Relaxed structures from a DFT study of these cases:
- a Si dangling bond (backed by one Ge, one O and one Si) with Al in place of the Si near the interface of HfO2/SiO2 on Si0.75Ge0.25(001) strained to Si
- a Si dangling bond (backed by one Ge, one O and one Si) near the interface of HfO2/SiO2 on Si0.75Ge0.25(001) strained to Si

They can include metastable forms and reference structures, such as a clean host or a free molecule. Learned potentials proposed many of the starting structures, and made any amorphous part.

A periodic cell (AlGe22H3Hf33O130Si99), relaxed in HSE06:
288
Lattice="10.8885 0 0 0 10.8885 0 1.0626 -0.3853 38.1647" pbc="T T T"
O 2.842 2.771 0.11
Si 4.047 3.865 0.242
O 8.312 8.147 0.157
Si 9.479 9.277 0.217
Si 1.597 1.753 0.349
Si 2.001 7.074 0.304
Si 4.067 9.404 0.301
Si 7.206 6.994 0.42
Si 7.498 1.811 0.511
Si 9.133 3.577 0.515
Si 0.246 8.149 1.516
Ge 2.827 0.068 1.569
Si 8.515 0.059 1.649
Si 5.674 2.784 1.631
Si 3.07 5.519 1.647
Ge 5.585 8.192 1.649
Ge 0.065 2.764 1.783
Ge 8.3 5.401 1.757
Si 4.294 1.388 2.96
Ge 1.556 4.228 3.01
Si 9.81 6.804 2.978
Si 1.514 9.533 2.989
Ge 7.018 9.629 2.986
Si 4.331 6.815 3.125
Si 9.762 1.301 3.19
Si 6.909 4.103 3.153
Si 5.612 0.057 4.391
Si 8.342 2.725 4.438
Ge 2.931 2.753 4.372
Si 0.201 5.525 4.45
Si 2.909 8.213 4.381
Ge 8.402 8.175 4.362
Si 0.255 -0.033 4.486
Si 5.646 5.486 4.531
Si 1.584 1.384 5.815
Si 6.972 1.385 5.769
Si 4.256 4.121 5.802
Si 9.73 4.112 5.784
Si 7.038 6.845 5.836
Si 1.564 6.874 5.77
Si 9.738 9.536 5.791
Si 4.281 9.564 5.778
Ge 8.354 0.023 7.152
Si 2.964 0.06 7.174
Ge 5.613 2.738 7.165
Si 0.204 2.753 7.163
Ge 2.902 5.499 7.174
Si 8.409 5.487 7.178
Si 5.653 8.212 7.172
Ge 11.069 8.17 7.189
Si 9.734 1.4 8.536
Si 4.284 1.389 8.597
Si 1.531 4.124 8.557
Ge 7.006 4.141 8.561
Si 4.316 6.838 8.553
Si 9.721 6.811 8.608
Si 7.003 9.549 8.569
Ge 1.567 9.598 8.563
Si 5.688 0.047 9.934
Si 11.031 0.046 9.924
Si 2.933 2.813 9.905
Si 8.356 8.193 9.944
Ge 8.371 2.727 9.979
Si 5.633 5.492 9.954
Si 11.088 5.462 9.965
Ge 2.957 8.188 9.965
Si 1.533 1.446 11.164
Si 4.295 4.136 11.346
Si 9.712 4.142 11.332
Si 1.551 6.819 11.34
Si 6.99 6.843 11.304
Si 4.373 9.579 11.284
Si 9.689 9.566 11.333
Si 6.995 1.36 11.399
Ge 2.951 0.123 12.492
Ge 11.075 2.719 12.633
Si 5.638 2.752 12.741
Ge 8.333 5.498 12.741
Si 2.981 5.555 12.708
Si 11.085 8.217 12.666
Si 8.331 -0.021 12.785
Ge 5.688 8.219 12.75
Si 1.641 9.614 13.86
Ge 1.642 4.125 13.997
Si 4.291 1.327 14.052
Si 9.746 1.308 14.069
Si 9.708 6.979 14.101
Si 6.945 4.095 14.165
Si 4.242 6.934 14.174
Ge 7.012 9.563 14.361
Si 2.676 2.471 15.238
Al 10.72 5.13 15.187
Si 0.54 0.183 15.288
Si 8.589 2.864 15.343
Si 3.254 8.782 15.329
Si 5.827 5.775 15.448
Si 5.033 10.435 15.389
Si 8.206 7.885 15.636
O 1.564 1.379 15.724
O 9.65 3.983 15.85
O 7.052 6.764 15.881
O 3.136 3.214 16.605
O 8.036 2.074 16.668
O 11.194 10.252 16.695
H 5.256 -0.018 16.797
O 2.477 8.654 16.802
O 5.097 5.438 16.869
O 8.881 8.084 17.128
Si 1.285 9.371 17.658
O 6.423 3.546 18.024
O 10.138 5.899 17.986
Si 7.795 2.696 18.14
Si 2.591 3.36 18.115
O 1.054 3.951 18.145
Si 5.282 4.661 18.263
Si 9.817 7.475 18.309
O 11.232 8.249 18.344
O 9.172 3.478 18.569
Si 10.479 4.462 18.711
O 2.667 1.917 18.803
O 3.79 4.248 18.782
O 1.97 10.266 18.818
O 7.403 1.537 19.169
O 5.934 5.559 19.444
Si 2.052 0.738 19.695
O 9.066 7.631 19.763
O 11.431 1.23 20.05
O 6.639 10.068 20.131
O 10.664 4.721 20.284
Si 7.503 0.539 20.416
O 9.098 0.244 20.576
O 2.903 0.542 21.046
Si 6.367 5.172 20.956
Si 10.357 1.006 21.207
O 7.813 4.532 21.244
Si 9.217 7.943 21.353
Hf 5.989 8.781 21.456
O 5.268 4.142 21.589
O 6.353 6.64 21.662
O 10.37 8.919 21.722
O 7.067 1.179 21.821
O 3.241 5.743 21.828
Hf 9.719 4.45 21.941
O 10.014 2.401 22.037
O 4.142 8.216 22.034
O 7.862 8.52 22.15
O 9.336 6.55 22.232
O 2.849 3.129 22.334
O 1.549 7.683 22.309
Si 3.881 4.353 22.354
O 10.985 0.252 22.497
Si 3.01 7.173 22.527
O 5.408 10.237 22.744
Hf 3.13 1.016 22.95
O 11.269 4.778 23.282
Hf 0.683 9.217 23.274
O 2.575 9.938 23.447
Hf 7.572 6.606 23.465
Hf 6.568 0.826 23.704
O 4.887 1.925 23.742
O 1.564 1.8 23.864
O 3.832 4.588 24.007
O 6.461 4.993 23.984
Hf 10.418 1.528 24.107
O 8.846 4.842 24.089
O 8.393 1.965 24.167
O 3.343 7.197 24.2
O 5.876 7.592 24.192
Hf 1.832 3.812 24.325
Hf 4.434 9.171 24.284
O 11.445 7.815 24.808
Hf 10.411 6.015 24.869
O 8.711 7.419 24.927
O 10.629 10.601 24.895
Hf 5.034 5.905 25.147
O 6.202 10.134 25.067
O 3.697 0.32 25.219
Hf 7.492 3.594 25.171
O 10.996 3.052 25.412
O 1.364 5.471 25.592
O 6.566 1.661 25.698
Hf 4.529 2.177 25.871
O 2.702 2.99 26.042
O 5.576 3.995 26.09
Hf 2.14 7.3 26.161
O 3.695 8.757 26.181
O 6.685 6.256 26.487
O 3.74 6.012 26.662
O 9.781 5.985 26.75
O 8.597 9.752 26.677
Hf 6.813 -0.261 26.925
Hf 8.293 7.564 26.93
Hf 10.516 10.413 26.947
O 1.448 0.758 27.017
O 1.27 9.105 27.026
O 7.977 3.741 27.067
Hf 3.008 10.454 27.065
O 9.921 1.443 27.203
Hf 0.928 2.696 27.314
O 4.681 0.878 27.505
O 6.498 8.804 27.725
Hf 6.503 4.904 28.054
O 1.924 6.88 28.217
O 9.968 7.919 28.17
O 7.253 1.125 28.348
O 10.38 3.901 28.355
Hf 8.865 2.486 28.539
O 2.236 3.767 28.474
O 4.902 3.662 28.624
Hf 3.367 5.454 28.647
O 8.021 6.159 28.696
Hf 9.954 5.847 28.896
O 5.208 6.38 29.003
O 2.764 9.699 29.027
O 10.613 10.313 29.028
Hf 0.823 8.497 29.132
Hf 5.588 1.867 29.366
O 0.915 1.855 29.519
O 7.292 3.455 29.568
Hf 5.762 8.317 29.554
O 5.394 10.468 29.807
O 3.723 1.494 30.059
O 11.054 6.927 30.267
O 9.261 1.857 30.426
Hf 2.349 2.957 30.361
O 2.883 5.093 30.531
O 7.373 8.204 30.538
Hf 10.886 0.471 30.741
Hf 3.597 10.35 30.68
O 9.54 4.632 30.913
O 0.903 9.345 31.04
O 4.405 8.468 31.055
O 5.85 2.482 31.405
Hf 7.925 3.229 31.559
O 1.941 0.833 31.762
O 1.061 3.672 31.825
Si 10.581 4.481 32.127
Si 7.712 8.397 32.103
O 3.509 3.378 32.218
O 7.072 4.911 32.249
Hf 11.16 7.853 32.302
O 9.877 0.084 32.437
O 2.397 7.201 32.421
O 9.171 7.836 32.358
O 7.466 9.941 32.487
Hf 2.515 5.176 32.618
Si 4.827 2.588 32.675
O 7.815 1.695 32.793
O 11.241 5.799 32.77
O 6.507 7.579 32.918
O 3.213 9.83 32.859
O 4.247 1.111 33.042
Si 8.411 0.237 33.09
O 4.732 5.942 33.105
Hf 4.055 7.942 33.124
Si 2.741 0.463 33.151
O 9.774 3.575 33.239
Si 6.38 5.93 33.256
O 5.425 3.3 34.013
O 11.185 8.7 34.096
O 1.92 0.774 34.469
O 2.441 5.195 34.579
O 8.264 0.058 34.713
O 7.188 5.835 34.669
Si 9.984 3.421 34.898
O 3.419 7.601 34.978
O 11.509 2.871 35.242
O 8.796 2.487 35.427
O 9.628 4.895 35.44
O 9.264 7.45 35.412
O 3.486 2.519 35.498
Si 5.109 2.777 35.542
Si 10.758 8.124 35.531
Si 1.955 1.942 35.602
Si 8.487 6.048 35.632
Si 2.444 6.442 35.603
Si 7.807 1.229 35.724
O 6.197 1.555 35.667
O 11.827 6.97 35.886
O 5.44 3.765 36.798
O 10.813 9.193 36.784
O 1.867 1.249 37.062
O 2.85 5.876 37.074
O 7.871 5.984 37.13
O 8.116 0.777 37.233
H 5.783 9.594 37.261
H 10.685 3.623 37.358
O 4.012 7.928 37.99
